Relaxed point defects in Zr2Ni3Ge4 (Cmce)

Each is one defect in a periodic cell, named by the atoms that it adds and removes. Nearby atoms may have rearranged, and its site needn't be the most stable one. Unless it was free, the lattice is the bulk crystal's, which may come from another functional.

One Zr vacancy (Ge32Ni24Zr15), relaxed in PBEsol:
71
Lattice="2.671 -6.9426 7.0086 2.671 -6.9426 -7.0086 13.3552 -6.9426 0" pbc="T T T"
Zr 13.339 -12.384 -6.357
Ni 6.679 -10.061 -5.265
Ge 6.661 -7.73 -5.257
Ni 9.357 -10.056 -5.25
Ge 3.963 -7.683 -5.237
Zr 10.694 -12.397 -4.173
Ge 13.435 -11.372 -3.695
Ge 8.013 -11.322 -3.712
Ni 13.337 -13.927 -3.483
Ni 5.353 -6.99 -3.483
Ge 5.346 -9.503 -3.301
Ge 10.7 -9.501 -3.293
Zr 16.019 -15.349 -2.853
Zr 8.022 -8.433 -2.831
Ge 6.677 -13.091 -1.754
Ge 9.353 -13.101 -1.756
Ge 14.717 -13.055 -1.818
Ni 12.026 -10.763 -1.752
Ge 3.978 -6.116 -1.822
Ni 17.371 -17.688 -1.743
Ge 12.022 -13.099 -1.747
Ni 6.658 -10.757 -1.736
Ni 9.343 -10.762 -1.75
Ni 14.665 -10.728 -1.697
Ge 6.669 -6.162 -1.742
Ni 4.023 -3.786 -1.698
Zr 13.361 -15.349 -0.685
Zr 5.34 -8.427 -0.665
Zr 10.685 -8.426 -0.665
Ge 10.706 -16.417 -0.195
Ge 16.027 -16.423 -0.221
Ge 8.006 -9.498 -0.21
Ge 13.335 -9.474 -0.184
Ni 10.678 -13.87 0.014
Ni 13.345 -6.992 -0.05
Ni 2.676 -6.943 -0.027
Ni 8.019 -6.946 0.008
Ge 10.674 -11.32 0.212
Ge 2.672 -4.398 0.207
Ge 8.02 -4.373 0.214
Ge 5.341 -11.397 0.309
Zr 8.019 -12.387 0.655
Zr 13.357 -12.395 0.664
Zr 5.341 -5.457 0.669
Ge 14.695 -14.664 1.74
Ni 3.989 -10.077 1.744
Ni 11.993 -10.055 1.749
Ge 4.006 -7.728 1.749
Ni 1.344 -3.116 1.739
Ni 14.719 -17.005 1.77
Ge 12.018 -14.662 1.753
Ni 6.692 -10.081 1.759
Ni 9.317 -10.068 1.768
Ge 6.681 -7.734 1.761
Ge 9.361 -7.733 1.753
Ge 12.056 -7.677 1.779
Zr 10.67 -12.397 2.838
Zr 2.669 -5.448 2.834
Ge 7.934 -11.377 3.32
Ge 13.351 -11.302 3.284
Ni 13.357 -13.872 3.496
Ni 5.343 -6.919 3.495
Ge 5.337 -9.541 3.7
Ge 10.665 -9.511 3.711
Zr 16.036 -15.378 4.161
Zr 7.999 -8.441 4.175
Ge 14.688 -13.084 5.25
Ge 12.014 -13.096 5.251
Ni 9.346 -10.77 5.263
Ni 12.033 -10.755 5.254
Zr 5.333 -8.423 6.341

One Ni vacancy (Ge32Ni23Zr16), relaxed in PBEsol:
71
Lattice="2.671 -6.9426 7.0086 2.671 -6.9426 -7.0086 13.3552 -6.9426 0" pbc="T T T"
Zr 13.336 -12.377 -6.327
Ge 3.966 -7.629 -5.385
Ge 6.678 -7.731 -5.25
Ni 6.674 -10.063 -5.243
Ni 9.339 -10.061 -5.24
Zr 10.686 -12.393 -4.18
Zr 2.673 -5.438 -4.184
Ge 7.995 -11.35 -3.691
Ge 13.353 -11.329 -3.711
Ni 13.385 -13.917 -3.525
Ni 5.316 -6.972 -3.518
Ge 5.328 -9.505 -3.293
Ge 10.681 -9.509 -3.297
Zr 16.035 -15.383 -2.875
Zr 8.01 -8.445 -2.827
Ge 12.026 -13.129 -1.767
Ge 14.697 -13.124 -1.763
Ni 12.008 -10.801 -1.773
Ni 14.712 -10.8 -1.766
Ge 4.006 -6.169 -1.756
Ge 6.673 -6.167 -1.768
Ni 17.371 -17.768 -1.742
Ge 9.35 -13.103 -1.748
Ni 6.657 -10.822 -1.744
Ni 9.333 -10.777 -1.745
Ni 4.016 -3.838 -1.743
Ge 6.633 -13.197 -1.62
Zr 13.359 -15.38 -0.67
Zr 10.667 -8.451 -0.686
Zr 5.339 -8.441 -0.665
Ge 16.036 -16.451 -0.224
Ge 10.695 -16.446 -0.202
Ge 7.991 -9.513 -0.208
Ge 13.357 -9.51 -0.246
Ni 10.689 -13.874 0.011
Ni 8.008 -6.954 -0.011
Ni 2.671 -6.943 0
Ge 5.34 -11.318 0.246
Ge 10.707 -11.315 0.208
Ge 2.661 -4.377 0.224
Ge 8.002 -4.382 0.202
Zr 8.03 -12.377 0.686
Zr 13.358 -12.387 0.665
Zr 5.338 -5.447 0.67
Ge 12.064 -7.63 1.62
Ni 14.681 -16.99 1.743
Ni 9.364 -10.051 1.745
Ni 12.04 -10.006 1.744
Ge 9.348 -7.725 1.748
Ni 1.326 -3.059 1.742
Ge 12.024 -14.661 1.768
Ge 14.691 -14.659 1.756
Ni 3.985 -10.028 1.766
Ni 6.69 -10.027 1.773
Ge 4 -7.704 1.763
Ge 6.672 -7.699 1.767
Zr 10.687 -12.383 2.827
Zr 2.662 -5.445 2.875
Ge 8.016 -11.318 3.297
Ge 13.369 -11.323 3.293
Ni 13.381 -13.856 3.518
Ni 5.313 -6.911 3.525
Ge 5.345 -9.499 3.711
Ge 10.702 -9.478 3.691
Zr 16.024 -15.39 4.184
Zr 8.011 -8.435 4.18
Ni 9.359 -10.767 5.24
Ni 12.023 -10.765 5.243
Ge 12.02 -13.097 5.25
Ge 14.731 -13.199 5.385
Zr 5.361 -8.451 6.327

One Ge vacancy (Ge31Ni24Zr16), relaxed in PBEsol:
71
Lattice="2.671 -6.9426 7.0086 2.671 -6.9426 -7.0086 13.3552 -6.9426 0" pbc="T T T"
Zr 13.325 -12.412 -6.327
Ni 6.684 -10.082 -5.254
Ge 3.979 -7.759 -5.259
Ge 6.664 -7.733 -5.257
Ni 9.343 -10.064 -5.247
Zr 10.641 -12.402 -4.17
Zr 2.66 -5.463 -4.184
Ge 8.003 -11.324 -3.683
Ge 13.322 -11.349 -3.706
Ni 13.314 -13.905 -3.514
Ni 5.315 -7 -3.502
Ge 5.348 -9.541 -3.296
Ge 10.662 -9.5 -3.278
Zr 16.012 -15.383 -2.835
Zr 8.001 -8.443 -2.832
Ge 6.679 -13.122 -1.772
Ge 14.687 -13.102 -1.757
Ni 12.006 -10.762 -1.757
Ni 14.737 -10.739 -1.827
Ge 3.999 -6.137 -1.769
Ge 6.655 -6.141 -1.797
Ni 3.991 -3.8 -1.843
Ni 17.365 -17.712 -1.724
Ge 9.341 -13.069 -1.728
Ge 12.021 -13.09 -1.739
Ni 6.681 -10.772 -1.664
Ni 9.287 -10.716 -1.671
Zr 13.352 -15.381 -0.661
Zr 5.315 -8.398 -0.738
Zr 10.668 -8.434 -0.662
Ge 10.671 -16.459 -0.207
Ge 16.032 -16.432 -0.196
Ge 13.363 -9.525 -0.228
Ge 7.874 -9.414 -0.069
Ni 10.686 -13.885 0.011
Ni 13.354 -7.012 -0.026
Ni 2.697 -6.934 0.013
Ni 7.921 -6.917 0.004
Ge 10.688 -11.332 0.205
Ge 2.691 -4.379 0.176
Ge 7.985 -4.394 0.201
Ge 5.374 -11.306 0.282
Zr 7.981 -12.408 0.675
Zr 13.367 -12.41 0.679
Zr 5.364 -5.464 0.664
Ni 14.667 -17.018 1.748
Ni 9.35 -10.073 1.723
Ge 4.182 -7.746 1.719
Ge 11.965 -7.727 1.735
Ni 1.334 -3.152 1.742
Ge 12.027 -14.671 1.761
Ge 14.733 -14.679 1.765
Ni 3.976 -10.086 1.774
Ni 12.019 -10.068 1.756
Ni 6.669 -8.077 1.755
Ge 9.155 -7.735 1.776
Zr 10.681 -12.397 2.832
Zr 2.685 -5.483 2.821
Ge 7.939 -11.279 3.202
Ge 13.358 -11.333 3.309
Ni 13.359 -13.871 3.51
Ni 5.399 -6.921 3.496
Ge 5.453 -9.419 3.566
Ge 10.661 -9.487 3.698
Zr 16.021 -15.383 4.163
Zr 8.017 -8.385 4.238
Ni 9.322 -10.755 5.221
Ge 11.995 -13.121 5.278
Ge 14.693 -13.097 5.276
Ni 12.005 -10.768 5.261
Zr 5.343 -8.44 6.33
